Relaxed structures: Pmmn Ag3Sn(100) on Fm-3m Cu(100)

2 cells of Ag3Sn(100) on 10 of Cu(100), with [001] along [011]; the film is strained by +4.8% and −2.3% in the plane and −1.1% along its normal. The learned potential PET-MAD placed the film on the substrate, for up to three pairs of terminations. DFT then relaxed up to 6 Å on each side of the interface, with the rest of the substrate held and the rest of the film rigid, and the same atoms of each slab alone.

The interface (30 Ag, 70 Cu and 10 Sn atoms), relaxed in r2SCAN+rVV10:
110
Lattice="5.0479 0 0 0 12.6197 0 0 0 35.84" pbc="T T F"
Cu 0 2.523 6.753
Cu 2.524 2.523 6.753
Cu 0 5.047 6.753
Cu 2.524 5.047 6.753
Cu 0 7.571 6.753
Cu 2.524 7.571 6.753
Cu 0 10.095 6.753
Cu 2.524 10.095 6.753
Cu 0 12.618 6.753
Cu 2.524 12.618 6.753
Cu 1.261 1.261 8.471
Cu 3.785 1.261 8.471
Cu 1.261 3.784 8.471
Cu 3.785 3.784 8.471
Cu 1.261 6.308 8.471
Cu 3.785 6.308 8.471
Cu 1.261 8.832 8.471
Cu 3.785 8.832 8.471
Cu 1.261 11.356 8.471
Cu 3.785 11.356 8.471
Cu 0.001 0.001 10.249
Cu 2.525 0.001 10.249
Cu 0.001 2.525 10.249
Cu 2.525 2.525 10.249
Cu 0.001 5.049 10.249
Cu 2.525 5.049 10.249
Cu 0.001 7.573 10.249
Cu 2.525 7.573 10.249
Cu 0.001 10.097 10.249
Cu 2.525 10.097 10.249
Cu 1.262 1.262 12.002
Cu 3.786 1.262 12.002
Cu 1.262 3.786 12.002
Cu 3.786 3.786 12.002
Cu 1.262 6.31 12.002
Cu 3.786 6.31 12.002
Cu 1.262 8.834 12.002
Cu 3.786 8.834 12.002
Cu 1.262 11.358 12.002
Cu 3.786 11.358 12.002
Cu 2.525 0 13.764
Cu 5.044 -0.001 13.767
Cu 0 2.521 13.766
Cu 2.521 2.521 13.765
Cu 0.001 5.051 13.762
Cu 2.523 5.05 13.763
Cu 0.001 7.569 13.763
Cu 2.523 7.569 13.763
Cu 0 10.099 13.766
Cu 2.521 10.099 13.765
Cu 1.26 1.263 15.528
Cu 3.781 1.253 15.541
Cu 1.261 3.802 15.53
Cu 3.784 3.78 15.519
Cu 1.264 6.308 15.544
Cu 3.786 6.31 15.518
Cu 1.261 8.819 15.528
Cu 3.784 8.842 15.521
Cu 1.26 11.357 15.53
Cu 3.781 11.364 15.545
Cu 0.024 0 17.312
Cu 2.491 0.002 17.321
Cu 0.005 2.539 17.279
Cu 2.51 2.544 17.28
Cu 2.543 5.042 17.307
Cu 5.029 5.037 17.301
Cu 2.542 7.578 17.304
Cu 5.033 7.58 17.295
Cu 0.007 10.079 17.286
Cu 2.505 10.076 17.286
Ag 1.253 1.56 19.409
Sn 3.811 6.341 19.392
Ag 1.251 11.13 19.4
Ag 3.786 3.26 19.466
Ag 1.253 4.581 19.534
Ag 1.248 8.131 19.511
Ag 3.781 9.448 19.494
Sn 3.789 0.052 19.568
Ag 4.592 1.655 21.832
Ag 4.571 4.812 21.849
Ag 2.027 6.355 21.793
Ag 4.572 7.884 21.845
Ag 4.589 11.055 21.834
Ag 2.006 0.038 21.864
Sn 2.023 3.167 21.879
Sn 2.015 9.53 21.878
Sn 3.817 0.041 24.219
Ag 1.246 1.623 24.218
Ag 3.808 3.196 24.219
Ag 1.252 4.767 24.219
Sn 3.817 6.351 24.219
Ag 1.246 7.933 24.218
Ag 3.808 9.506 24.219
Ag 1.252 11.077 24.219
Ag 2.066 0.043 26.575
Ag 4.555 1.55 26.59
Sn 1.98 3.196 26.585
Ag 4.553 4.842 26.59
Ag 2.066 6.353 26.575
Ag 4.555 7.859 26.59
Sn 1.98 9.506 26.585
Ag 4.553 11.152 26.59
Ag 1.28 1.572 28.896
Ag 3.836 3.196 28.868
Ag 1.282 4.821 28.893
Ag 1.28 7.881 28.896
Ag 3.836 9.505 28.868
Ag 1.282 11.131 28.893
Sn 3.839 0.046 29.163
Sn 3.839 6.356 29.163

The strained slab of Pmmn Ag3Sn(100) alone (30 Ag and 10 Sn atoms), relaxed in r2SCAN+rVV10:
40
Lattice="5.0479 0 0 0 12.6197 0 0 0 23.04" pbc="T T F"
Sn 3.832 0.038 6.666
Sn 3.834 6.348 6.665
Ag 1.286 1.556 6.805
Ag 1.288 4.832 6.804
Ag 1.287 7.868 6.804
Ag 1.284 11.14 6.805
Ag 3.859 3.196 6.86
Ag 3.857 9.501 6.858
Ag 4.557 1.561 9.15
Sn 1.964 3.193 9.102
Sn 1.965 9.504 9.102
Ag 2.049 0.038 9.17
Ag 4.559 4.825 9.153
Ag 2.051 6.35 9.17
Ag 4.559 7.872 9.151
Ag 4.557 11.131 9.152
Sn 3.817 0.039 11.521
Ag 1.246 1.621 11.52
Ag 3.808 3.194 11.521
Ag 1.251 4.765 11.521
Sn 3.817 6.349 11.521
Ag 1.246 7.931 11.52
Ag 3.808 9.504 11.521
Ag 1.251 11.075 11.521
Ag 2.066 0.041 13.877
Ag 4.555 1.548 13.892
Sn 1.98 3.195 13.887
Ag 4.553 4.84 13.892
Ag 2.066 6.351 13.877
Ag 4.555 7.858 13.892
Sn 1.98 9.504 13.887
Ag 4.553 11.15 13.892
Ag 1.28 1.57 16.198
Ag 3.835 3.194 16.17
Ag 1.282 4.819 16.195
Ag 1.28 7.88 16.198
Ag 3.835 9.504 16.17
Ag 1.282 11.129 16.195
Sn 3.839 0.044 16.465
Sn 3.839 6.354 16.465
